Relaxed structures: C2/m TiO(20-1) on P63/mmc PtSn(10-11)

1 cell of TiO(20-1) on 1 of PtSn(10-11), with [010] along [1-210]; the film is strained by +4.1% and +0.0% in the plane and −0.9% along its normal. The learned potential PET-MAD placed the film on the substrate, for up to three pairs of terminations. DFT then relaxed up to 6 Å on each side of the interface, with the rest of the substrate held and the rest of the film rigid, and the same atoms of each slab alone.

The interface (15 O, 8 Pt, 8 Sn and 15 Ti atoms), relaxed in r2SCAN+rVV10:
46
Lattice="4.1281 0 0 -2.064 6.5315 0 0 0 35.84" pbc="T T F"
Sn 2.068 1.332 6.759
Pt 0.005 3.107 7.074
Sn 2.068 4.75 7.199
Pt -0.002 0.631 8.395
Sn 0.002 3.113 9.714
Pt 2.065 4.928 9.979
Sn 2.066 0.193 10.184
Pt 2.064 2.618 11.445
Sn 2.063 5.078 12.679
Pt 2.065 0.347 12.95
Sn 0.002 2.099 13.221
Pt -0.001 4.529 14.35
Sn 2.068 0.496 15.691
Pt 0 2.304 16.056
Sn 2.062 4.077 16.058
Pt 2.069 6.443 17.439
Ti 0.008 2.215 18.788
O 0.007 4.265 18.948
Ti 0.006 6.277 18.911
O 2.073 2.111 19.017
Ti 2.072 4.213 18.962
Ti 2.073 6.323 20.779
O 2.074 0.058 20.909
O 0.008 1.969 20.875
O 2.073 4.268 20.954
Ti 2.073 2.227 21.083
Ti 0.01 2.141 22.939
O 2.075 6.467 22.884
Ti 2.076 0.003 22.987
O 0.011 4.346 23.008
Ti 2.075 4.288 22.951
Ti 2.077 2.079 24.826
O 0.013 2.244 24.968
O 2.074 4.253 24.98
O 0.007 6.517 24.962
Ti 0.011 4.422 25.11
O 2.074 2.139 26.929
Ti 0.011 2.208 27.041
Ti 2.073 4.298 27.04
O -2.054 6.52 27.027
Ti 0.009 6.495 26.995
Ti 0.009 4.181 28.928
Ti 0.009 0.226 28.983
O 0.006 2.158 29.081
O 2.074 4.553 29.065
O 0.007 6.394 29.07

The strained slab of C2/m TiO(20-1) alone (15 O and 15 Ti atoms), relaxed in r2SCAN+rVV10:
30
Lattice="4.1281 0 0 -2.064 6.5315 0 0 0 24" pbc="T T F"
O 2.085 1.929 6.825
O 0.021 4.225 6.772
Ti 0.022 6.299 7.118
Ti 0.022 2.057 7.15
Ti 2.085 4.127 7.21
Ti 2.084 6.279 8.92
Ti 2.085 2.136 9.016
O 0.021 1.948 9.1
O 2.086 4.211 9.112
O 0.02 6.492 9.112
O 2.084 6.421 11.044
Ti 0.022 2.09 11.113
Ti 2.086 4.207 11.105
O 0.022 4.277 11.168
Ti 0.02 6.474 11.158
Ti 2.087 2.017 12.99
O 0.023 2.181 13.133
O 2.084 4.19 13.145
O 0.017 6.454 13.127
Ti 0.021 4.359 13.275
O 2.084 2.076 15.094
Ti 0.021 2.145 15.206
Ti 2.083 4.235 15.205
Ti 0.019 6.432 15.16
O 2.084 6.457 15.192
Ti 0.019 0.163 17.148
Ti 0.019 4.118 17.093
O 0.016 2.095 17.246
O 2.084 4.491 17.23
O 0.017 6.332 17.235

The interface (15 O, 8 Pt, 8 Sn and 15 Ti atoms), relaxed in r2SCAN+rVV10:
46
Lattice="4.1281 0 0 -2.064 6.5315 0 0 0 35.84" pbc="T T F"
Pt 0.002 5.433 6.51
Sn 2.069 1.312 7.364
Pt 0.005 3.011 7.76
Sn 2.068 4.789 7.962
Pt 0 0.706 9.213
Sn 0.003 3.142 10.45
Pt 2.066 4.931 10.697
Sn 2.066 0.189 10.922
Pt 2.071 2.633 12.164
Sn 2.063 5.113 13.421
Pt 2.061 0.37 13.683
Sn 0 2.138 13.957
Pt 0.001 4.516 15.245
Sn 2.064 0.424 16.369
Sn 2.066 3.65 16.644
Pt 0.004 1.943 17.394
O 2.068 4.362 19.017
Ti 0.002 0.049 19.181
Ti 2.068 2.097 19.246
Ti 0.004 4.123 19.2
O 0.003 6.393 19.303
Ti 0.003 2.202 21.078
O 0.004 0.007 21.215
O 0.003 4.248 21.199
O 2.068 1.945 21.251
Ti 0.004 6.289 21.383
O 0.004 2.051 23.193
Ti 0.005 4.253 23.239
Ti 2.068 6.37 23.247
Ti 2.068 1.979 23.305
O 2.069 4.173 23.314
Ti 0.006 6.435 25.133
O 2.065 1.997 25.269
O 0.004 4.261 25.288
O 2.07 6.271 25.276
Ti 2.068 4.093 25.417
O 0.004 6.375 27.237
O 0.004 1.994 27.334
Ti 2.067 2.019 27.303
Ti 0.003 4.216 27.348
Ti 2.069 6.306 27.348
Ti 2.066 4.333 29.236
Ti 0.003 1.757 29.29
O 2.065 2.12 29.378
O 0.003 3.961 29.372
O 2.063 6.356 29.388
